Relaxed point defects in WNiPt (C2/c)

Each is one defect in a periodic cell, named by the atoms that it adds and removes. Nearby atoms may have rearranged, and its site needn't be the most stable one. Unless it was free, the lattice is the bulk crystal's, which may come from another functional.

One Ni vacancy (Ni15Pt16W16), relaxed in r2SCAN:
47
Lattice="9.3805 0 -0.0005 -3.3371 0 8.8448 -3.0217 -7.9539 -4.4222" pbc="T T T"
Pt -1.096 -7.268 -3.322
Pt 3.598 -7.268 -3.312
W 1.251 -5.991 -3.317
W 5.942 -5.989 -3.317
Ni 0.413 -7.303 -1.116
Ni 5.111 -7.308 -1.098
W -1.925 -5.947 -1.101
W 2.759 -5.936 -1.102
Pt 0.413 -4.665 -1.112
Pt 5.11 -4.67 -1.106
Ni 2.761 -3.326 -1.105
Ni 7.447 -3.316 -1.112
Pt -2.724 -7.282 1.111
Pt 1.89 -7.282 1.1
W -0.417 -5.996 1.106
W 4.273 -6.005 1.105
Ni -2.767 -4.635 1.109
Ni 1.933 -4.635 1.102
Pt -0.417 -3.31 1.106
Pt 4.273 -3.28 1.105
W 1.922 -2.019 1.1
W 6.625 -2.019 1.111
Ni -0.417 -0.654 1.106
Ni 4.273 -0.652 1.105
Ni -1.247 -7.303 3.327
Ni 3.435 -7.308 3.308
W -3.594 -5.936 3.314
W 1.091 -5.947 3.312
Pt -1.247 -4.665 3.323
Pt 3.436 -4.67 3.317
Ni 1.099 -3.316 3.323
Ni 5.786 -3.326 3.316
W -1.25 -1.952 3.31
W 3.435 -1.955 3.315
Pt 1.123 -0.683 3.341
Pt 5.777 -0.692 3.323
Ni -4.432 -4.63 5.523
Ni 0.261 -4.63 5.533
Pt -2.086 -3.274 5.528
Pt 2.605 -3.241 5.528
W 0.261 -2.019 5.521
W 4.948 -2.019 5.534
Ni -2.086 -0.645 5.528
W -2.922 -1.952 7.746
W 1.775 -1.955 7.74
Pt -0.568 -0.692 7.732
Pt 4.086 -0.683 7.714
